Relaxed surfaces of LaCu3Ni4O12 (Im-3)

Miller indices refer to the conventional cell with roughly a = 7.2 Å. A slab's termination, or an adsorbate's site, needn't be the most stable one. Unless it was free, the lattice is the bulk crystal's, which may come from another functional.

A (110) slab (6 Cu, 2 La, 8 Ni and 24 O atoms, net moment 9.9 μB), relaxed in r2SCAN with the first 16 atoms held:
40
Lattice="6.2515 0 0 -2.0838 5.894 0 0 0 25.1518" pbc="T T F"
O 1.515 3.349 11.2
Ni 1.042 1.474 11.267
Cu 4.168 1.474 11.267
Cu 0 4.421 11.267
Ni 3.126 4.421 11.267
O -1.515 5.492 11.333
O -0.569 1.952 12.227
O 2.138 5.78 12.227
O 2.03 1.321 12.924
O 3.599 3.54 12.924
O -0.054 4.459 13.122
La 0 0 13.819
Ni 3.126 0 13.819
Ni -1.042 2.947 13.819
Cu 2.084 2.947 13.819
O 4.222 1.435 14.516
O 1.658 0.521 7.858
O 4.23 4.158 7.858
O 4.05 1.557 8.064
La 2.167 2.888 8.659
Cu -1.992 5.829 8.662
Ni 3.128 0.052 8.803
Ni 5.161 2.927 8.803
O 0.143 4.32 9.368
O 0.098 1.632 9.491
O 2.662 5.257 9.491
O 2.633 1.04 10.357
O 4.065 3.064 10.357
O 0.568 2.354 14.669
O 2.138 4.574 14.669
O 2.007 0.173 15.51
O 4.674 3.944 15.51
Cu 4.205 1.447 16.401
Ni 1.059 1.591 16.387
Cu -0.002 4.422 16.355
Ni 3.02 4.365 16.387
O 5.72 0.376 16.455
O 2.714 2.501 16.683
O 0.097 2.83 17.239
O 1.532 4.859 17.239

A (310) slab (15 Cu, 5 La, 20 Ni and 60 O atoms, net moment 20 μB), relaxed in r2SCAN with the first 40 atoms held:
100
Lattice="7.2187 0 0 -3.6093 11.4137 0 0 0 27.7067" pbc="T T F"
O 2.344 1.571 11.749
O 4.874 1.571 11.749
Ni 1.805 3.424 11.897
Ni 5.414 3.424 11.897
Cu 0 9.131 11.897
La 3.609 9.131 11.897
O -1.265 5.277 12.045
O 1.265 5.277 12.045
O 0 2.83 12.268
O -1.359 10.331 12.297
O 1.359 10.331 12.297
O 3.609 6.596 12.385
Cu 0 1.141 13.039
Cu 3.609 1.141 13.039
Ni -1.805 6.848 13.039
Ni 1.805 6.848 13.039
O 0 7.1 13.692
O 2.25 3.365 13.78
O 4.968 3.365 13.78
O 3.609 10.866 13.809
O -2.344 8.419 14.032
O 2.344 8.419 14.032
La 0 4.565 14.18
Cu 3.609 4.565 14.18
Ni -1.805 10.272 14.18
Ni 1.805 10.272 14.18
O 2.344 0.712 14.328
O 4.874 0.712 14.328
O 2.25 5.765 14.58
O 4.968 5.765 14.58
O 0 9.679 14.551
O 0 2.03 14.668
Ni 1.805 2.283 15.321
Ni 5.414 2.283 15.321
Cu 0 7.99 15.321
Cu 3.609 7.99 15.321
O 3.609 2.535 15.974
O 0 6.3 16.092
O -2.25 10.214 16.063
O 2.25 10.214 16.063
O 0 4.536 7.843
Ni 1.602 4.73 8.618
Ni 5.616 4.73 8.618
O 3.609 4.776 8.912
O 0 8.419 9.06
Cu 3.609 10.911 9.071
O 1.298 0.929 9.174
O 5.921 0.929 9.174
Cu 0 2.196 9.601
La 3.609 2.232 9.627
O -1.338 6.205 9.647
O 1.338 6.205 9.647
Ni -1.683 8.036 9.629
Ni 1.683 8.036 9.629
O -2.266 9.833 9.775
O 2.266 9.833 9.775
O 1.396 3.368 9.928
O 5.823 3.368 9.928
O 3.609 7.474 9.862
O 0 11.298 10.086
Cu 3.609 5.737 10.64
Cu 0 5.787 10.829
Ni -1.723 11.402 10.797
Ni 1.723 11.402 10.797
O 0 0.228 11.42
O 3.609 4.006 11.402
O -1.354 7.947 11.547
O 1.354 7.947 11.547
O 1.259 3.903 16.276
O 5.96 3.903 16.276
Cu 0 0.017 16.359
La 3.609 0.015 16.512
Ni 1.815 5.723 16.472
Ni 5.404 5.723 16.472
O -2.358 7.521 16.61
O 2.358 7.521 16.61
O 1.368 1.199 16.786
O 5.851 1.199 16.786
O 0 8.962 16.947
O 3.609 5.144 17.043
Cu 0 3.548 17.608
Ni -1.796 9.092 17.598
Ni 1.796 9.092 17.598
Cu 3.609 3.362 17.737
O -1.366 5.709 18.253
O 1.366 5.709 18.253
O 3.609 9.131 18.28
O 3.609 1.656 18.52
Cu 0 6.918 18.59
Ni 1.708 1.35 18.678
Ni 5.511 1.35 18.678
O 1.478 3.116 18.69
O 5.741 3.116 18.69
La 3.609 6.808 18.786
O -1.78 10.859 18.814
O 1.78 10.859 18.814
O -1.388 8.057 19.043
O 1.388 8.057 19.043
Cu 3.609 10.765 18.97
O 0 1.073 19.404

A (100) slab (9 Cu, 3 La, 12 Ni and 36 O atoms, net moment 13.9 μB), relaxed in r2SCAN with the first 20 atoms held:
60
Lattice="7.2187 0 0 0 7.2187 0 0 0 25.2031" pbc="T T F"
O 1.359 3.609 11.429
O 5.86 3.609 11.429
O 0 1.265 11.523
O 0 5.954 11.523
Ni 1.805 1.805 11.969
Ni 5.414 1.805 11.969
Ni 1.805 5.414 11.969
Ni 5.414 5.414 11.969
O 3.609 2.344 12.415
O 3.609 4.874 12.415
O 2.25 0 12.509
O 4.968 0 12.509
La 0 0 13.774
Cu 3.609 0 13.774
O 1.265 2.25 13.774
O 5.954 2.25 13.774
Cu 0 3.609 13.774
Cu 3.609 3.609 13.774
O 1.265 4.968 13.774
O 5.954 4.968 13.774
O 2.037 0 7.733
O 5.18 0 7.746
O 3.612 2.207 8.024
O 3.612 5.011 8.024
Ni 1.848 1.647 8.39
Ni 5.373 1.65 8.396
Ni 1.848 5.571 8.39
Ni 5.373 5.569 8.396
O 1.397 3.609 8.777
O 5.823 3.609 8.779
O 0.002 1.342 8.882
O 0.002 5.876 8.882
Cu 0.001 3.609 10.073
La 3.607 3.609 10.07
Cu 0.004 0 10.155
O 2.355 1.335 10.237
O 4.87 1.338 10.24
O 2.355 5.883 10.237
O 4.87 5.88 10.24
Cu 3.611 0 10.302
O 2.213 0 15.016
O 5.008 0 15.022
O 3.623 2.323 15.122
O 3.623 4.896 15.122
Ni 1.883 1.815 15.56
Ni 5.332 1.774 15.606
Ni 1.883 5.404 15.56
Ni 5.332 5.445 15.606
O 7.2 1.503 16.183
O 1.735 3.609 16.247
O 5.493 3.609 16.241
O 7.2 5.715 16.183
Cu 0.001 3.609 16.556
Cu 0.787 0 17.126
Cu 3.578 0 17.374
O 4.772 1.395 17.352
O 4.772 5.824 17.352
O 2.242 1.283 17.453
La 3.609 3.609 17.51
O 2.242 5.936 17.453

A (411) slab (18 Cu, 6 La, 24 Ni and 72 O atoms, net moment 30 μB), relaxed in r2SCAN with the first 48 atoms held:
120
Lattice="10.2087 0 0 -5.1044 10.828 0 0 0 25.7924" pbc="T T F"
O 8.617 1.687 11.167
O -0.894 9.718 11.223
O -0.697 5.953 11.333
Ni 0 0.602 11.355
Ni 5.104 0.602 11.355
Cu -2.552 6.016 11.355
Cu 2.552 6.016 11.355
O 5.801 6.078 11.377
O 5.999 2.313 11.487
O -3.513 10.344 11.544
O -2.619 7.765 11.974
O 4.21 4 12.084
O 3.513 1.328 12.184
Ni 2.552 3.008 12.206
Ni 7.657 3.008 12.206
O 1.591 4.688 12.227
Cu 0 8.422 12.206
La 5.104 8.422 12.206
O 0.894 2.016 12.328
O 2.619 9.079 12.438
O -0.894 3.702 12.924
O 3.513 6.5 12.868
O 4.407 10.765 13.034
Cu 2.552 0 13.057
Cu 7.657 0 13.057
O 5.801 0.063 13.079
Ni 0 5.414 13.057
Ni 5.104 5.414 13.057
O 6.696 4.328 13.245
O 0.894 7.126 13.189
O 7.59 1.749 13.675
O -0.894 8.812 13.785
Cu 0 2.406 13.907
La 5.104 2.406 13.907
O -1.591 6.14 13.886
Ni -2.552 7.82 13.907
Ni 2.552 7.82 13.907
O -3.513 9.5 13.929
O 5.999 6.828 14.03
O 2.619 3.063 14.14
O 3.513 0.484 14.569
O 4.21 8.515 14.626
O 4.407 4.75 14.736
Cu 2.552 4.812 14.758
Cu 7.657 4.812 14.758
O 0.697 4.875 14.78
Ni 0 10.226 14.758
Ni 5.104 10.226 14.758
O -0.042 0.188 7.548
O 6.762 0.706 8.034
Ni 0.047 1.862 8.035
O 1.114 3.316 7.985
O 4.128 6.878 8.015
O 0.66 7.321 8.059
Ni 5.392 1.797 8.235
Cu 2.438 7.258 8.225
O 6.317 5.636 8.47
O -1.418 5.509 8.582
O 8.574 2.606 8.71
O 2.551 8.997 8.684
Cu 5.527 9.71 8.714
Ni 7.463 4.204 8.839
Cu -2.676 6.853 8.804
La 0.18 9.614 8.763
O 5.89 3.312 8.944
Ni 2.484 4.153 8.899
O -2.687 10.221 9.044
O -1.425 7.93 9.433
O 6.17 8.018 9.445
O 4.317 1.009 9.495
Cu 7.706 1.19 9.582
Ni 4.945 6.446 9.557
Cu 2.494 1.128 9.683
O 4.044 4.863 9.658
Ni 0.004 6.673 9.668
O 0.672 1.319 9.777
O 1.555 5.585 9.781
O 2.538 2.875 10.292
O 4.32 9.947 10.361
La -0.034 3.636 10.499
O 3.554 7.332 10.519
Ni 2.622 9.039 10.524
Ni -2.525 9.062 10.53
O 1.619 10.702 10.464
Cu 5.075 3.626 10.551
O 0.955 8.098 10.641
O 7.731 4.257 10.778
O 0.892 1.109 14.891
O 1.588 9.092 14.981
O 2.477 6.543 15.292
Ni 7.648 1.807 15.608
Ni 2.484 1.902 15.625
O -0.859 2.735 15.628
Cu 5.016 7.228 15.631
O 6.645 3.521 15.734
La 0.05 7.263 15.693
O 8.653 0.093 15.811
O 6.029 0.786 15.776
O -2.4 7.933 15.934
O -1.544 5.216 16.315
O 4.165 2.586 16.358
Ni 0.099 4.217 16.43
Cu -2.534 9.702 16.446
Ni 4.978 4.293 16.496
O -0.671 9.746 16.511
O -4.358 9.766 16.454
Cu 2.571 9.458 16.561
O 5.782 5.956 16.735
Cu 4.506 0.821 16.824
O 1.409 3.019 16.817
Ni -2.741 6.431 16.952
O 2.61 0.606 17.134
O 4.022 7.668 17.088
Ni 2.616 6.495 17.191
La 0.171 1.071 17.266
O 0.884 5.635 17.328
O 3.583 5.007 17.428
O 1.676 8.063 17.383
O 2.773 10.228 18.362
O 8.103 0.661 18.476
